Relaxed structures: Fm-3m CaS(100) on P42/nmc HfO2(001)

4 cells of CaS(100) on 5 of HfO2(001), with [01-1] along [120]; the film is strained by −0.9% and −0.9% in the plane and +0.5% along its normal. The learned potential PET-MAD placed the film on the substrate, for up to three pairs of terminations. DFT then relaxed up to 6 Å on each side of the interface, with the rest of the substrate held and the rest of the film rigid, and the same atoms of each slab alone.

The interface (28 Ca, 35 Hf, 70 O and 28 S atoms), relaxed in r2SCAN+rVV10:
161
Lattice="3.5642 7.1284 0 -7.1284 3.5642 0 0 0 50.4" pbc="T T F"
O -5.373 3.572 6.629
O -1.809 3.572 6.629
O 1.755 3.572 6.629
O -1.809 7.136 6.629
O 1.755 7.136 6.629
Hf -1.805 1.789 7.573
Hf -5.369 5.354 7.573
Hf -1.805 5.354 7.573
Hf 1.76 5.354 7.573
Hf -1.805 8.918 7.573
O -0.022 1.791 8.506
O -3.586 5.355 8.506
O -0.022 5.355 8.506
O -3.586 8.92 8.506
O -0.022 8.92 8.506
O -5.367 3.571 9.238
O -1.803 3.571 9.238
O 1.761 3.571 9.238
O -1.803 7.135 9.238
O 1.761 7.135 9.238
Hf -3.588 3.565 10.211
Hf -0.024 3.565 10.211
Hf -3.588 7.129 10.211
Hf -0.024 7.129 10.211
Hf 3.541 7.129 10.211
O -0.004 1.783 11.209
O -3.569 5.347 11.209
O -0.004 5.347 11.209
O -3.569 8.911 11.209
O -0.004 8.911 11.209
O -5.345 3.564 11.807
O -1.78 3.564 11.807
O -5.345 7.129 11.807
O -1.78 7.129 11.807
O 1.784 7.129 11.807
Hf -1.782 1.782 12.821
Hf -5.346 5.346 12.821
Hf -1.782 5.346 12.821
Hf 1.782 5.346 12.821
Hf -1.782 8.911 12.821
O -3.564 1.782 13.859
O 0 1.782 13.859
O -3.564 5.346 13.859
O 0 5.346 13.859
O -3.564 8.911 13.859
O -5.346 3.564 14.358
O -1.782 3.564 14.358
O 1.782 3.564 14.358
O -1.782 7.128 14.358
O 1.782 7.128 14.358
Hf 0 0 15.397
Hf -3.564 3.564 15.397
Hf 0 3.564 15.397
Hf -3.564 7.128 15.397
Hf 0 7.128 15.397
O -3.564 1.782 16.435
O 0 1.782 16.435
O -3.564 5.346 16.435
O 0 5.346 16.435
O -3.564 8.911 16.435
O -5.346 3.564 16.935
O -1.782 3.564 16.935
O 1.782 3.564 16.935
O -1.782 7.128 16.935
O 1.782 7.128 16.935
Hf -1.782 1.782 17.973
Hf -5.346 5.346 17.973
Hf -1.782 5.346 17.973
Hf 1.782 5.346 17.973
Hf -1.782 8.911 17.973
O -0.004 1.802 18.983
O -3.566 5.383 18.978
O 0.001 5.356 18.967
O -3.559 8.926 18.989
O 0.002 8.891 19.001
O -5.341 3.585 19.548
O 1.775 3.579 19.537
O -1.808 3.526 19.631
O -1.809 7.114 19.585
O 1.777 7.166 19.618
Hf 0.03 3.513 20.531
Hf -3.598 3.438 20.623
Hf -7.091 3.612 20.563
Hf -3.587 7.108 20.6
Hf -0.022 7.16 20.56
O 0.046 1.798 21.534
O -3.665 5.251 21.531
O -0.211 5.33 21.488
O -0.529 8.842 21.501
O -3.801 8.981 21.54
O 1.749 3.559 22.21
O -5.548 3.564 22.302
O -2.096 3.304 22.444
O -2.221 7.1 22.352
O 1.477 7.314 22.427
Hf -1.946 5.241 23.083
Hf 1.539 5.388 23.067
Hf -5.398 5.338 23.185
Hf -2.139 8.915 23.207
Hf -1.993 1.75 23.714
O -0.193 5.204 23.993
O 0.051 1.992 24.191
O -3.594 5.129 24.197
O -0.463 8.666 24.211
O -3.97 9.154 24.193
S -1.988 1.82 26.349
Ca 0.643 2.73 26.595
S -5.556 3.598 26.572
Ca -2.967 4.591 26.605
Ca 2.55 6.171 26.61
Ca -1.062 8.047 26.621
S -3.773 7.163 26.692
S -0.209 5.403 26.826
Ca -5.554 3.604 29.443
Ca -1.989 1.82 29.496
S 0.665 2.693 29.461
S -2.889 4.47 29.463
Ca -0.208 5.386 29.513
S 2.475 6.298 29.465
Ca -3.773 7.165 29.476
S -1.082 8.08 29.473
S -1.99 1.821 32.319
Ca 0.684 2.712 32.319
S -5.554 3.603 32.319
Ca -2.881 4.494 32.319
S -0.208 5.385 32.319
Ca 2.466 6.276 32.319
S -3.772 7.167 32.319
Ca -1.099 8.058 32.319
Ca -1.99 1.821 35.176
S 0.684 2.712 35.176
Ca -5.554 3.603 35.176
S -2.881 4.494 35.176
Ca -0.208 5.385 35.176
S 2.466 6.276 35.176
Ca -3.772 7.167 35.176
S -1.099 8.058 35.176
S -1.99 1.821 38.033
Ca 0.684 2.712 38.033
S -5.554 3.603 38.033
Ca -2.881 4.494 38.033
S -0.208 5.385 38.033
Ca 2.466 6.276 38.033
S -3.772 7.167 38.033
Ca -1.099 8.058 38.033
Ca -1.988 1.821 40.897
S 0.684 2.713 40.862
Ca -5.552 3.603 40.897
S -2.881 4.495 40.862
Ca -0.206 5.385 40.897
S 2.466 6.277 40.862
Ca -3.77 7.167 40.897
S -1.098 8.059 40.862
S -1.988 1.821 43.746
Ca 0.686 2.711 43.664
S -5.552 3.603 43.746
Ca -2.879 4.493 43.664
S -0.205 5.385 43.746
Ca 2.468 6.275 43.664
S -3.77 7.167 43.746
Ca -1.096 8.057 43.664

The strained slab of Fm-3m CaS(100) alone (28 Ca and 28 S atoms), relaxed in r2SCAN+rVV10:
56
Lattice="3.5642 7.1284 0 -7.1284 3.5642 0 0 0 30.24" pbc="T T F"
S -1.974 1.804 6.547
S -5.538 3.586 6.547
S -0.192 5.368 6.547
S -3.756 7.15 6.547
Ca 0.699 2.695 6.641
Ca -2.865 4.477 6.641
Ca 2.481 6.259 6.641
Ca -1.083 8.041 6.641
Ca -1.974 1.804 9.406
S 0.698 2.695 9.428
Ca -5.539 3.586 9.406
S -2.866 4.477 9.428
Ca -0.192 5.368 9.405
S 2.481 6.26 9.428
Ca -3.757 7.15 9.406
S -1.083 8.042 9.428
S -1.975 1.804 12.264
Ca 0.699 2.696 12.264
S -5.539 3.587 12.264
Ca -2.866 4.478 12.264
S -0.193 5.369 12.264
Ca 2.481 6.26 12.264
S -3.757 7.151 12.264
Ca -1.084 8.042 12.264
Ca -1.975 1.804 15.121
S 0.699 2.696 15.121
Ca -5.539 3.587 15.121
S -2.866 4.478 15.121
Ca -0.193 5.369 15.121
S 2.481 6.26 15.121
Ca -3.757 7.151 15.121
S -1.084 8.042 15.121
S -1.975 1.804 17.979
Ca 0.699 2.696 17.979
S -5.539 3.587 17.979
Ca -2.866 4.478 17.979
S -0.193 5.369 17.979
Ca 2.481 6.26 17.979
S -3.757 7.151 17.979
Ca -1.084 8.042 17.979
Ca -1.973 1.805 20.843
S 0.699 2.696 20.808
Ca -5.537 3.587 20.843
S -2.866 4.478 20.808
Ca -0.191 5.369 20.843
S 2.481 6.261 20.808
Ca -3.755 7.151 20.843
S -1.083 8.043 20.808
Ca 0.701 2.695 23.61
Ca -2.864 4.477 23.61
Ca 2.483 6.259 23.61
Ca -1.081 8.041 23.61
S -1.973 1.805 23.692
S -5.537 3.587 23.692
S -0.19 5.369 23.692
S -3.755 7.151 23.692
